Relaxed point defects in Sr2Sc2O5 (C2/m)

Each is one defect in a periodic cell, named by the atoms that it adds and removes. Nearby atoms may have rearranged, and its site needn't be the most stable one. Unless it was free, the lattice is the bulk crystal's, which may come from another functional.

Ni in place of one Sc atom (NiO40Sc15Sr16, charge -2, atomic moments summing to 1 μB), relaxed in r2SCAN:
72
Lattice="2.4219 8.2991 -5.5992 2.4219 -8.2991 -5.5992 -9.0628 0 -5.458" pbc="T T T"
O -4.21 0.001 -16.567
O -3.687 -0.001 -13.479
Sr -1.481 -0.001 -12.747
Ni -4.854 -0.002 -11.881
Sc -4.685 -4.15 -11.811
O 1.094 -0.001 -11.762
Sc -4.685 4.149 -11.811
O -4.673 -2.096 -11.562
O -4.673 2.095 -11.562
O -4.63 -6.235 -11.393
O -4.63 6.234 -11.393
O -0.889 -2.138 -11.143
O -0.888 2.137 -11.142
O -2.928 -4.146 -10.699
O -2.928 4.145 -10.699
Sc 2.845 0 -10.581
Sc -2.954 -1.966 -10.428
O -2.552 -0.001 -10.353
Sc -2.953 1.965 -10.429
Sc -2.852 -6.205 -10.315
Sc -2.852 6.204 -10.315
Sr -0.358 -4.007 -9.419
Sr -6.099 -2.02 -9.403
Sr -0.315 0 -9.417
Sr -6.099 2.019 -9.404
Sr -0.359 4.006 -9.419
Sr -6.099 -6.299 -9.193
Sr -6.1 6.298 -9.194
O 2.069 0 -8.809
O 2.047 -4.021 -8.664
O 2.047 4.02 -8.664
O -3.763 -2.092 -8.644
O -3.763 2.091 -8.645
O -3.626 -6.206 -8.515
O -3.626 6.205 -8.515
O -0.514 -6.14 -8.185
O -0.513 6.138 -8.185
O -6.3 -4.089 -8.003
O -0.493 -2.008 -7.995
O -6.309 -0.001 -7.959
O -0.492 2.007 -7.994
O -6.3 4.089 -8.003
Sr 1.876 -6.138 -7.369
Sr 1.876 6.137 -7.369
Sr -3.911 -4.096 -7.25
Sr 1.965 -1.937 -7.272
Sr -3.858 0 -7.332
Sr 1.966 1.936 -7.272
Sr -3.911 4.095 -7.251
Sc -1.406 -6.196 -6.431
Sc -1.406 6.195 -6.431
Sc -1.345 -2.064 -6.246
Sc -7.103 0 -6.168
Sc -1.345 2.063 -6.246
O -1.296 -4.138 -5.984
O -1.295 4.138 -5.984
O -1.314 0 -5.848
O 2.392 -4.161 -5.612
O -3.345 -2.073 -5.6
O -3.344 2.073 -5.6
O 2.392 4.16 -5.611
O 2.299 -0.001 -5.529
O 0.354 -6.232 -5.32
O 0.354 6.231 -5.32
O -5.327 0 -5.069
O 0.362 -2.092 -5.044
O 0.362 2.09 -5.043
Sc 0.454 -4.187 -4.836
Sc 0.454 4.186 -4.835
Sc 0.422 -0.001 -4.718
Sr -2.821 -0.001 -3.777
O -0.44 -0.001 -2.946

Ni in place of one Sc atom (NiO40Sc15Sr16, atomic moments summing to 1 μB), loosely relaxed in r2SCAN:
72
Lattice="2.4219 8.2991 -5.5992 2.4219 -8.2991 -5.5992 -9.0628 0 -5.458" pbc="T T T"
O -4.137 0.002 -16.496
O -3.755 0.003 -13.356
Sr -1.395 -0.001 -12.787
Sc -4.712 -4.108 -11.948
Ni -4.798 0 -11.884
Sc -4.706 4.103 -11.934
O -4.637 -1.92 -11.648
O 1.13 -0.003 -11.622
O -4.636 1.918 -11.64
O -0.881 -2.161 -11.177
O -0.882 2.153 -11.178
O -6.45 -0.001 -11.105
O -6.614 4.082 -11.061
O -6.61 -4.093 -11.048
O -3.002 -4.129 -10.821
O -2.998 4.126 -10.805
Sc -2.891 -6.23 -10.542
Sc 2.885 -0.001 -10.487
Sc -2.892 6.23 -10.538
Sc -2.905 -2.001 -10.442
O -2.595 -0.003 -10.427
Sc -2.906 1.995 -10.437
Sr -0.358 -4.054 -9.37
Sr -6.075 -2.101 -9.399
Sr -0.317 0.002 -9.375
Sr -6.076 2.089 -9.398
Sr -0.36 4.048 -9.378
Sr -6.054 -6.305 -9.317
Sr -6.056 6.313 -9.313
O -3.645 -6.328 -8.735
O -3.756 -2.091 -8.672
O 2.079 0.002 -8.726
O -3.76 2.081 -8.668
O -3.648 6.331 -8.733
O 2.071 -4.026 -8.554
O 2.065 4.022 -8.57
O -6.974 -0.007 -8.359
O -0.553 -6.11 -8.055
O -6.259 -4.199 -8.089
O -6.267 4.196 -8.106
O -0.557 6.097 -8.052
O -0.562 -1.998 -7.93
O -0.565 2 -7.924
Sr 1.854 -6.126 -7.327
Sr -3.848 -4.179 -7.329
Sr -3.596 -0.004 -7.336
Sr -3.851 4.177 -7.336
Sr 1.852 6.111 -7.325
Sr 1.888 -1.955 -7.245
Sr 1.886 1.96 -7.245
Sc -7.214 -0.003 -6.382
Sc -1.32 -6.175 -6.274
Sc -1.318 6.168 -6.268
O -7.088 -2.098 -6.064
Sc -1.282 -2.042 -6.108
Sc -1.281 2.042 -6.101
O -7.086 2.094 -6.075
O -1.207 -4.123 -5.829
O -1.203 4.12 -5.811
O -1.293 -0.001 -5.694
O -3.317 -2.111 -5.576
O -3.319 2.109 -5.58
O -5.349 -0.001 -5.494
O 0.462 -6.226 -5.191
O 0.465 6.223 -5.182
O 0.467 -2.048 -4.918
O 0.467 2.042 -4.905
Sc 0.528 -4.172 -4.713
Sc 0.534 4.168 -4.7
Sc 0.491 -0.004 -4.383
Sr -2.923 -0.005 -3.672
O -0.69 -0.008 -2.839

Ni in place of one Sc atom (NiO40Sc15Sr16, charge +2, atomic moments summing to 0.9 μB), loosely relaxed in r2SCAN:
72
Lattice="2.4219 8.2991 -5.5992 2.4219 -8.2991 -5.5992 -9.0628 0 -5.458" pbc="T T T"
O -4.126 0.003 -16.455
O -4.005 0.005 -13.497
Sr -1.386 0.002 -12.893
Sc -4.738 -4.147 -12.045
Sc -4.724 4.141 -12.014
Ni -4.591 0 -11.821
O -4.601 -1.919 -11.721
O -4.596 1.919 -11.709
O 1.154 -0.004 -11.611
O -6.249 0 -11.209
O -0.902 -2.068 -11.093
O -0.902 2.058 -11.097
O -6.594 -4.091 -11.02
O -2.967 -0.004 -10.96
O -6.599 4.081 -11.039
O -3.035 -4.13 -10.858
O -3.025 4.127 -10.832
Sc -2.913 -6.23 -10.553
Sc -2.891 -2.107 -10.501
Sc -2.889 2.097 -10.492
Sc -2.91 6.233 -10.54
Sc 2.881 -0.001 -10.419
Sr -6.055 -6.189 -9.395
Sr -6.037 -2.106 -9.41
Sr -0.369 0.001 -9.351
Sr -6.038 2.09 -9.41
Sr -6.054 6.2 -9.393
Sr -0.339 -4.055 -9.302
Sr -0.346 4.053 -9.313
O -3.66 -6.31 -8.736
O -3.666 -1.99 -8.719
O 1.948 0.004 -8.714
O -3.671 1.977 -8.715
O -3.664 6.319 -8.729
O 2.209 -4.05 -8.479
O 2.165 4.046 -8.517
O -6.973 -0.009 -8.429
O -6.157 -4.149 -8.095
O -6.154 4.146 -8.119
O -0.566 -6.097 -8.004
O -0.574 6.082 -7.995
O -0.544 -2.002 -7.883
O -0.553 2.006 -7.878
Sr -3.794 4.115 -7.359
Sr 1.824 -6.126 -7.278
Sr -3.792 -4.117 -7.35
Sr 1.897 -1.958 -7.257
Sr 1.894 1.969 -7.258
Sr 1.822 6.104 -7.275
Sr -3.625 -0.003 -7.204
Sc -7.244 -0.004 -6.416
Sc -1.316 -6.185 -6.218
Sc -1.314 6.175 -6.206
O -7.105 -2.096 -6.098
Sc -1.287 -2.034 -6.077
Sc -1.288 2.036 -6.069
O -7.108 2.091 -6.116
O -1.242 -4.122 -5.763
O -1.233 4.119 -5.73
O -3.35 -2.108 -5.576
O -1.334 -0.001 -5.619
O -3.353 2.11 -5.583
O -5.411 -0.001 -5.468
O 0.46 -6.221 -5.136
O 0.465 6.218 -5.123
O 0.496 -2.016 -4.922
O 0.496 2.01 -4.908
Sc 0.531 -4.147 -4.705
Sc 0.545 4.143 -4.683
Sc 0.417 -0.005 -4.312
Sr -2.947 -0.009 -3.589
O -0.701 -0.011 -2.744

Mn in place of one Sc atom (MnO40Sc15Sr16, charge +4), loosely relaxed in r2SCAN:
72
Lattice="2.4219 8.2991 -5.5992 2.4219 -8.2991 -5.5992 -9.0628 0 -5.458" pbc="T T T"
O -4.13 -0.006 -16.532
O -4.186 0.001 -13.444
Sr -1.306 -0.004 -12.86
Sc -4.728 -4.157 -11.983
Sc -4.724 4.144 -11.977
Mn -4.559 -0.006 -11.846
O -4.549 -1.849 -11.623
O -4.547 1.841 -11.613
O 1.152 -0.006 -11.545
O -6.166 -0.003 -11.372
O -0.923 -2.048 -11.128
O -0.92 2.037 -11.129
O -6.568 -4.076 -11.003
O -6.568 4.062 -11.006
O -3.052 -0.006 -10.885
O -3.033 -4.132 -10.804
O -3.028 4.122 -10.8
Sc -2.851 -2.133 -10.397
Sc 2.875 -0.006 -10.397
Sc -2.846 2.121 -10.395
Sr -6.05 -6.213 -9.488
Sr -6.052 6.201 -9.489
Sr -0.362 -4.145 -9.332
Sr -6.075 -2.155 -9.304
Sr -0.364 -0.004 -9.346
Sr -6.075 2.14 -9.307
Sr -0.362 4.135 -9.335
O -3.69 -6.367 -8.768
O -3.693 6.358 -8.768
O -3.711 -2.034 -8.654
O 1.94 -0.006 -8.693
O -3.711 2.02 -8.654
O 2.142 -4.126 -8.521
O -7.01 -0.006 -8.469
O 2.134 4.113 -8.529
O -6.195 -4.271 -8.076
O -6.194 4.255 -8.08
O -0.623 -6.136 -7.978
O -0.584 -2.055 -7.956
O -0.586 2.046 -7.955
O -0.626 6.124 -7.974
Sr 1.796 -6.184 -7.29
Sr -3.794 -4.209 -7.344
Sr 1.858 -2.028 -7.318
Sr 1.857 2.018 -7.322
Sr -3.795 4.196 -7.342
Sr 1.794 6.167 -7.29
Sr -3.611 -0.006 -7.225
Sc -7.226 -0.005 -6.455
Sc -1.318 -6.195 -6.175
O -7.078 -2.108 -6.172
O -7.08 2.098 -6.17
Sc -1.319 6.182 -6.171
Sc -1.294 -2.052 -6.125
Sc -1.295 2.041 -6.124
O -1.24 -4.129 -5.772
O -1.238 4.118 -5.765
O -1.34 -0.005 -5.731
O -3.33 -2.121 -5.535
O -5.394 -0.005 -5.512
O -3.331 2.112 -5.535
O 0.476 -6.215 -5.092
O 0.476 6.203 -5.088
Sc -5.32 -2.056 -4.962
O 0.515 -2.009 -5.005
Sc -5.32 2.046 -4.962
O 0.516 1.997 -5.006
Sc 0.516 -4.134 -4.709
Sc 0.519 4.122 -4.705
Sc 0.397 -0.006 -4.379
Sr -2.991 -0.006 -3.638
O -0.756 -0.007 -2.85

Mn in place of one Sc atom (MnO40Sc15Sr16, charge +2, atomic moments summing to 1.9 μB), loosely relaxed in r2SCAN:
72
Lattice="2.4219 8.2991 -5.5992 2.4219 -8.2991 -5.5992 -9.0628 0 -5.458" pbc="T T T"
O -4.179 0 -16.54
O -4.481 -0.002 -13.694
Sr -1.215 -0.001 -12.883
Sc -4.767 -4.148 -12.199
Sc -4.768 4.147 -12.202
Mn -4.642 0 -12.008
O -4.618 -1.952 -11.848
O -4.616 1.95 -11.85
O 1.191 -0.001 -11.509
O -6.202 0 -11.316
O -3.086 0 -11.162
O -0.925 -2.018 -11.117
O -0.926 2.016 -11.118
O -6.634 -4.1 -10.958
O -6.635 4.1 -10.957
O -3.014 -4.14 -10.794
O -3.017 4.138 -10.798
Sc -2.936 -2.114 -10.612
O 2.876 -2.084 -10.559
Sc -2.936 2.113 -10.611
O 2.876 2.083 -10.56
Sc 2.89 0 -10.227
Sr -6.032 -6.151 -9.4
Sr -0.629 -4.142 -9.407
Sr -6.017 -2.117 -9.397
Sr -6.015 2.118 -9.398
Sr -0.635 4.14 -9.409
Sr -6.028 6.151 -9.401
Sr -0.513 0 -9.237
O -3.629 -6.393 -8.806
O -3.612 -1.919 -8.798
O -3.611 1.917 -8.797
O -3.627 6.393 -8.807
O 1.737 0 -8.638
O -6.997 0.001 -8.478
O 2.775 -4.133 -8.271
O 2.772 4.132 -8.271
O -5.88 -4.129 -8.065
O -5.881 4.129 -8.064
O -0.602 -6.04 -7.875
O -0.573 -2.175 -7.856
O -0.572 2.174 -7.853
O -0.599 6.038 -7.875
Sr -3.665 -4.127 -7.425
Sr -3.664 4.126 -7.428
Sr 1.861 -2.023 -7.285
Sr 1.865 2.022 -7.285
Sr 1.785 -6.175 -7.195
Sr -3.597 -0.001 -7.222
Sr 1.788 6.175 -7.193
Sc -7.291 -0.001 -6.474
O -7.15 -2.099 -6.176
O -7.151 2.098 -6.174
Sc -1.303 -6.185 -6.063
Sc -1.303 6.184 -6.063
Sc -1.286 -2.061 -6.038
Sc -1.286 2.059 -6.035
O -1.33 -0.001 -5.708
O -3.354 -2.097 -5.553
O -5.437 -0.001 -5.6
O -3.356 2.097 -5.556
O -1.287 -4.128 -5.521
O -1.287 4.128 -5.522
Sc -5.382 -2.056 -5.044
Sc -5.384 2.054 -5.042
O 0.498 -2.005 -4.923
O 0.499 2.003 -4.923
Sc 0.583 -4.121 -4.631
Sc 0.581 4.12 -4.632
Sc 0.408 -0.001 -4.316
Sr -3.005 -0.001 -3.589
O -0.774 -0.001 -2.804

Mn in place of one Sc atom (MnO40Sc15Sr16, atomic moments summing to 3.8 μB), relaxed in r2SCAN:
72
Lattice="2.4219 8.2991 -5.5992 2.4219 -8.2991 -5.5992 -9.0628 0 -5.458" pbc="T T T"
O -4.158 -0.001 -16.542
O -3.779 -0.001 -13.471
Sr -1.422 -0.001 -12.824
Sc -4.705 -4.113 -11.938
Mn -4.736 -0.001 -11.881
Sc -4.706 4.113 -11.939
O -4.653 -6.207 -11.629
O -4.62 -1.954 -11.633
O 1.135 -0.001 -11.617
O -4.62 1.953 -11.634
O -4.653 6.206 -11.631
O -0.88 -2.124 -11.134
O -6.508 -0.001 -11.092
O -0.88 2.123 -11.133
O -6.609 -4.097 -11.049
O -6.608 4.096 -11.048
O -2.986 -4.131 -10.799
O -2.986 4.13 -10.801
O -2.772 0 -10.62
Sc -2.885 -6.225 -10.501
Sc 2.878 -0.001 -10.465
Sc -2.885 6.224 -10.501
Sc -2.893 -2.032 -10.431
Sc -2.893 2.031 -10.431
Sr -0.344 -4.059 -9.363
Sr -6.068 -2.092 -9.4
Sr -0.36 0 -9.405
Sr -6.068 2.091 -9.401
Sr -0.344 4.058 -9.363
Sr -6.056 -6.287 -9.333
Sr -6.057 6.285 -9.333
O -3.646 -6.292 -8.696
O -3.741 -2.058 -8.659
O 2.021 -0.001 -8.722
O -3.741 2.058 -8.66
O -3.646 6.291 -8.697
O 2.083 -4.038 -8.567
O 2.084 4.037 -8.566
O -6.941 0 -8.323
O -0.547 -6.116 -8.055
O -6.246 -4.18 -8.087
O -6.246 4.179 -8.086
O -0.546 6.115 -8.054
O -0.569 -2.005 -7.942
O -0.568 2.004 -7.942
Sr 1.859 -6.147 -7.334
Sr -3.844 -4.152 -7.318
Sr -3.641 0 -7.277
Sr -3.844 4.151 -7.317
Sr 1.859 6.146 -7.333
Sr 1.867 -1.966 -7.247
Sr 1.868 1.964 -7.247
Sc -7.204 0 -6.356
Sc -1.322 -6.182 -6.275
Sc -1.322 6.18 -6.275
Sc -1.286 -2.041 -6.119
Sc -1.286 2.04 -6.119
O -1.222 -4.129 -5.83
O -1.222 4.128 -5.83
O -1.284 0 -5.725
O -3.32 -2.1 -5.572
O -3.32 2.099 -5.573
O -5.351 -0.001 -5.418
O 0.456 -6.227 -5.186
O 0.455 6.226 -5.186
O 0.464 -2.052 -4.938
O 0.464 2.052 -4.939
Sc 0.526 -4.168 -4.723
Sc 0.526 4.168 -4.723
Sc 0.536 0 -4.427
Sr -2.892 -0.001 -3.678
O -0.661 0 -2.88

Mn in place of one Sc atom (MnO40Sc15Sr16, charge -2, atomic moments summing to 3.9 μB), loosely relaxed in r2SCAN:
72
Lattice="2.4219 8.2991 -5.5992 2.4219 -8.2991 -5.5992 -9.0628 0 -5.458" pbc="T T T"
O -4.222 0 -16.609
O -3.716 -0.001 -13.576
Sr -1.452 0 -12.811
Sc -4.672 -4.153 -11.81
Mn -4.555 -0.001 -11.763
Sc -4.672 4.151 -11.81
O 1.105 -0.001 -11.722
O -4.704 -2.122 -11.517
O -4.703 2.121 -11.517
O -4.626 -6.245 -11.428
O -4.625 6.243 -11.428
O -0.873 -2.116 -11.151
O -0.873 2.116 -11.15
O -2.892 -4.175 -10.71
O -2.892 4.174 -10.711
O -2.709 0 -10.519
Sc 2.85 -0.001 -10.532
Sc -2.919 -2.037 -10.404
Sc -2.919 2.037 -10.404
Sc -2.842 -6.218 -10.34
Sc -2.842 6.217 -10.34
Sr -0.378 -0.001 -9.452
Sr -0.355 -4.033 -9.422
Sr -6.11 -2.064 -9.372
Sr -6.109 2.063 -9.372
Sr -0.356 4.032 -9.421
Sr -6.087 -6.262 -9.273
Sr -6.088 6.261 -9.274
O 2.038 -0.001 -8.767
O 2.06 -4.047 -8.65
O -3.766 -2.079 -8.624
O -3.766 2.079 -8.624
O 2.061 4.047 -8.649
O -3.635 -6.213 -8.546
O -3.634 6.212 -8.545
O -0.507 -6.157 -8.166
O -0.505 6.156 -8.166
O -6.265 -4.125 -7.994
O -0.505 -2.016 -8.021
O -6.307 -0.001 -7.993
O -0.503 2.014 -8.022
O -6.265 4.124 -7.994
Sr 1.877 -6.156 -7.348
Sr -3.879 -4.104 -7.257
Sr 1.962 -1.957 -7.267
Sr -3.861 0 -7.309
Sr 1.963 1.956 -7.267
Sr -3.879 4.102 -7.257
Sr 1.877 6.155 -7.347
Sc -1.387 -6.203 -6.408
Sc -1.387 6.202 -6.409
Sc -1.335 -2.063 -6.261
Sc -1.334 2.062 -6.261
Sc -7.108 -0.001 -6.204
O -1.292 -4.14 -5.976
O -1.292 4.14 -5.977
O -1.287 -0.001 -5.868
O 2.397 -4.201 -5.585
O -3.319 -2.054 -5.586
O 2.315 -0.001 -5.554
O -3.319 2.053 -5.586
O 2.397 4.199 -5.584
O 0.357 -6.237 -5.282
O 0.357 6.236 -5.282
O 0.383 -2.094 -5.07
O -5.326 -0.001 -5.103
O 0.383 2.093 -5.07
Sc 0.456 -4.184 -4.829
Sc 0.456 4.183 -4.83
Sc 0.446 0 -4.736
Sr -2.793 0 -3.791
O -0.418 0 -2.962

Mn in place of one Sc atom (MnO40Sc15Sr16, charge -1, atomic moments summing to 4.7 μB), relaxed in r2SCAN:
72
Lattice="2.4219 8.2991 -5.5992 2.4219 -8.2991 -5.5992 -9.0628 0 -5.458" pbc="T T T"
O -4.175 0 -16.621
O -3.786 -0.001 -13.608
Sr -1.491 -0.001 -12.816
Sc -4.68 -4.134 -11.883
Mn -4.729 -0.001 -11.877
Sc -4.681 4.133 -11.884
O 1.132 -0.001 -11.652
O -4.618 -6.229 -11.578
O -4.618 6.228 -11.58
O -4.616 -2.11 -11.487
O -4.617 2.109 -11.488
O -0.882 -2.113 -11.136
O -0.881 2.112 -11.136
O -6.629 -4.155 -11.046
O -6.629 4.155 -11.044
O -2.918 -4.165 -10.742
O -2.919 4.164 -10.744
O -2.779 -0.001 -10.581
Sc -2.855 -6.239 -10.451
Sc 2.882 -0.001 -10.484
Sc -2.855 6.238 -10.452
Sc -2.904 -2.046 -10.38
Sc -2.904 2.046 -10.381
Sr -0.343 -4.055 -9.381
Sr -6.082 -2.11 -9.397
Sr -0.367 0 -9.428
Sr -6.082 2.11 -9.398
Sr -0.343 4.054 -9.381
Sr -6.057 -6.282 -9.348
Sr -6.058 6.28 -9.349
O 1.999 -0.001 -8.755
O -3.634 -6.29 -8.654
O -3.635 6.288 -8.654
O 2.069 -4.029 -8.598
O -3.752 -2.072 -8.605
O -3.752 2.072 -8.606
O 2.071 4.028 -8.597
O -6.903 0 -8.309
O -0.536 -6.123 -8.091
O -0.535 6.121 -8.091
O -6.232 -4.18 -8.045
O -0.556 -2.01 -7.965
O -0.555 2.01 -7.965
O -6.233 4.179 -8.044
Sr 1.869 -6.159 -7.361
Sr 1.868 6.159 -7.36
Sr -3.843 -4.163 -7.29
Sr 1.894 -1.952 -7.253
Sr -3.668 0 -7.273
Sr 1.894 1.951 -7.253
Sr -3.844 4.161 -7.29
Sc -1.341 -6.2 -6.321
Sc -7.182 0 -6.347
Sc -1.341 6.199 -6.321
Sc -1.287 -2.043 -6.146
Sc -1.287 2.042 -6.146
O -1.248 -4.139 -5.878
O -1.248 4.138 -5.878
O -1.26 0 -5.778
O 2.37 -0.001 -5.665
O -3.296 -2.077 -5.56
O -3.296 2.077 -5.56
O -5.328 -0.001 -5.378
O 0.426 -6.24 -5.225
O 0.425 6.239 -5.224
O 0.438 -2.083 -4.955
O 0.438 2.082 -4.955
Sc 0.499 -4.187 -4.759
Sc 0.499 4.186 -4.759
Sc 0.562 0 -4.502
Sr -2.855 -0.001 -3.717
O -0.643 0 -2.92

Mn in place of one Sc atom (MnO40Sc15Sr16, charge +1, atomic moments summing to 2.9 μB), loosely relaxed in r2SCAN:
72
Lattice="2.4219 8.2991 -5.5992 2.4219 -8.2991 -5.5992 -9.0628 0 -5.458" pbc="T T T"
O -4.137 -0.001 -16.52
O -3.907 -0.001 -13.45
Sr -1.391 0 -12.873
Sc -4.714 -4.123 -11.982
Sc -4.715 4.122 -11.982
Mn -4.601 -0.001 -11.798
O -4.6 -1.959 -11.64
O 1.157 -0.001 -11.61
O -4.601 1.958 -11.64
O -6.311 -0.001 -11.235
O -0.882 -2.091 -11.107
O -0.882 2.09 -11.107
O -6.596 -4.103 -11.018
O -6.596 4.102 -11.018
O -2.931 -0.001 -10.899
O -2.997 -4.131 -10.812
O -2.998 4.13 -10.813
Sc -2.895 -6.227 -10.524
Sc -2.876 -2.083 -10.463
Sc -2.876 2.082 -10.463
Sc -2.895 6.226 -10.525
Sc 2.885 -0.001 -10.43
Sr -6.05 -6.252 -9.359
Sr -6.048 -2.105 -9.39
Sr -0.372 0 -9.381
Sr -6.048 2.104 -9.39
Sr -6.05 6.251 -9.36
Sr -0.331 -4.065 -9.327
Sr -0.332 4.065 -9.328
O -3.65 -6.302 -8.716
O -3.686 -2 -8.686
O 1.948 -0.001 -8.728
O -3.685 2 -8.687
O -3.65 6.301 -8.717
O 2.164 -4.057 -8.513
O 2.164 4.056 -8.514
O -6.966 0 -8.394
O -6.171 -4.174 -8.084
O -6.171 4.173 -8.084
O -0.555 -6.1 -8.012
O -0.555 6.098 -8.011
O -0.551 -2.01 -7.908
O -0.55 2.009 -7.908
Sr 1.846 -6.142 -7.281
Sr -3.802 -4.132 -7.338
Sr 1.891 -1.962 -7.259
Sr 1.892 1.96 -7.26
Sr -3.802 4.13 -7.338
Sr 1.845 6.14 -7.28
Sr -3.622 0 -7.207
Sc -7.216 -0.001 -6.394
Sc -1.311 -6.181 -6.227
Sc -1.311 6.18 -6.227
O -7.079 -2.093 -6.076
Sc -1.277 -2.039 -6.091
Sc -1.277 2.038 -6.092
O -7.079 2.092 -6.075
O -1.223 -4.123 -5.772
O -1.223 4.122 -5.772
O -1.31 0 -5.674
O -3.328 -2.107 -5.566
O -3.328 2.106 -5.567
O -5.376 -0.001 -5.438
O 0.462 -6.223 -5.134
O 0.462 6.222 -5.133
O 0.497 -2.024 -4.933
O 0.497 2.024 -4.933
Sc 0.542 -4.153 -4.7
Sc 0.542 4.152 -4.699
Sc 0.46 0 -4.352
Sr -2.931 -0.001 -3.624
O -0.703 -0.001 -2.818

Mn in place of one Sc atom (MnO40Sc15Sr16, charge +3, atomic moments summing to 1.1 μB), loosely relaxed in r2SCAN:
72
Lattice="2.4219 8.2991 -5.5992 2.4219 -8.2991 -5.5992 -9.0628 0 -5.458" pbc="T T T"
O -4.191 0.006 -16.566
O -4.615 0.07 -13.775
Sr -1.084 0.046 -12.893
Sc -4.893 -4.178 -12.242
Sc -4.741 4.162 -12.181
Mn -4.654 -0.003 -12.083
O -4.616 -1.949 -12.016
O -4.633 1.947 -11.865
Sc 1.124 -2.12 -11.615
Sc 1.119 2.117 -11.568
O 1.206 0 -11.439
O -6.173 -0.033 -11.309
O -3.072 -0.011 -11.301
O -3.031 -4.14 -11.103
O -0.918 -2.026 -11.124
O -0.935 2.026 -11.139
O -6.612 -4.102 -10.929
O -6.549 4.104 -10.77
O -3.028 4.129 -10.759
Sc -2.932 -2.126 -10.749
Sc -2.935 2.097 -10.641
O 2.899 -2.105 -10.502
O 2.879 2.091 -10.434
Sc 2.872 -0.007 -10.141
Sr -5.995 1.939 -9.471
Sr -6.012 -6.143 -9.398
Sr -0.64 -4.162 -9.391
Sr -5.992 -2.119 -9.407
Sr -0.65 4.153 -9.366
Sr -6.041 6.299 -9.387
Sr -0.565 -0.045 -9.224
O -3.6 -6.329 -8.881
O -3.573 -1.956 -8.919
O -3.62 1.845 -8.833
O -3.659 6.407 -8.797
O 1.658 -0.041 -8.597
O -7.011 -0.056 -8.486
O -6.042 4.092 -8.309
O 2.612 -4.184 -8.224
O -5.883 -4.12 -8.051
O 2.722 4.163 -8.135
O -0.596 2.177 -7.862
O -0.664 -6.045 -7.803
O -0.626 -2.223 -7.816
O -0.637 6.071 -7.846
Sr -3.725 4.097 -7.536
Sr -3.647 -4.124 -7.403
Sr 1.797 -2.034 -7.261
Sr 1.846 1.974 -7.326
Sr -3.572 -0.056 -7.236
Sr 1.757 6.257 -7.175
Sr 1.718 -6.241 -7.136
Sc -7.278 -0.007 -6.493
O -7.176 2.09 -6.233
O -7.16 -2.092 -6.14
Sc -1.291 -2.088 -5.991
Sc -1.28 2.064 -6.039
O -1.327 -0.01 -5.716
O -3.369 -2.115 -5.572
O -5.425 0.001 -5.615
O -3.35 2.099 -5.576
O -1.263 4.118 -5.479
O -1.261 -4.132 -5.41
Sc -5.384 2.068 -5.132
Sc -5.395 -2.06 -5.033
O 0.545 1.995 -4.967
O 0.514 -2.018 -4.903
Sc 0.59 -4.113 -4.521
Sc 0.565 4.099 -4.538
Sc 0.387 -0.009 -4.328
Sr -3.014 0.03 -3.619
O -0.806 0.016 -2.831

Fe in place of one Sc atom (FeO40Sc15Sr16, charge -1, atomic moments summing to 3.9 μB), relaxed in r2SCAN:
72
Lattice="2.4219 8.2991 -5.5992 2.4219 -8.2991 -5.5992 -9.0628 0 -5.458" pbc="T T T"
O -4.212 0 -16.583
O -3.808 -0.001 -13.514
Sr -1.473 -0.001 -12.814
Sc -4.682 -4.168 -11.837
Fe -4.666 -0.001 -11.838
Sc -4.682 4.167 -11.837
O 1.094 -0.001 -11.696
O -4.616 -6.241 -11.453
O -4.676 -2.135 -11.507
O -4.676 2.134 -11.506
O -4.616 6.24 -11.453
O -0.896 -2.105 -11.133
O -0.896 2.104 -11.133
O -6.637 -0.001 -11.046
O -2.913 -4.167 -10.719
O -2.913 4.166 -10.719
O -2.817 0 -10.61
Sc 2.845 -0.001 -10.517
Sc -2.928 -2.04 -10.421
Sc -2.928 2.039 -10.421
Sc -2.845 -6.225 -10.343
Sc -2.846 6.224 -10.343
Sr -0.345 -4.043 -9.402
Sr -6.091 -2.076 -9.372
Sr -0.379 0 -9.438
Sr -6.091 2.075 -9.372
Sr -0.346 4.042 -9.403
Sr -6.088 -6.259 -9.287
Sr -6.089 6.258 -9.288
O 2.017 -0.001 -8.76
O -3.66 -6.224 -8.556
O 2.068 -4.062 -8.642
O -3.723 -2.079 -8.634
O -3.723 2.078 -8.634
O 2.069 4.061 -8.642
O -3.66 6.223 -8.556
O -0.522 -6.161 -8.146
O -0.522 6.16 -8.146
O -6.26 -4.129 -8.008
O -0.504 -2.017 -8.01
O -6.32 -0.001 -8.025
O -0.503 2.016 -8.01
O -6.26 4.128 -8.009
Sr 1.867 -6.163 -7.345
Sr -3.875 -4.107 -7.257
Sr 1.955 -1.968 -7.281
Sr -3.88 0 -7.3
Sr 1.956 1.967 -7.282
Sr -3.875 4.106 -7.257
Sr 1.866 6.162 -7.344
Sc -1.385 -6.206 -6.383
Sc -1.385 6.205 -6.384
Sc -1.321 -2.055 -6.244
Sc -7.114 -0.001 -6.229
Sc -1.321 2.054 -6.244
O -1.293 -4.137 -5.957
O -1.293 4.137 -5.957
O -1.247 0 -5.835
O 2.408 -4.208 -5.587
O -3.318 -2.046 -5.579
O -3.318 2.045 -5.58
O 2.408 4.207 -5.587
O 0.36 -6.236 -5.264
O 0.359 6.235 -5.264
O 0.424 -2.085 -5.076
O -5.339 0 -5.119
O 0.424 2.084 -5.076
Sc 0.463 -4.18 -4.823
Sc 0.462 4.179 -4.822
Sc 0.5 -0.001 -4.719
Sr -2.771 -0.001 -3.782
O -0.387 -0.001 -2.964
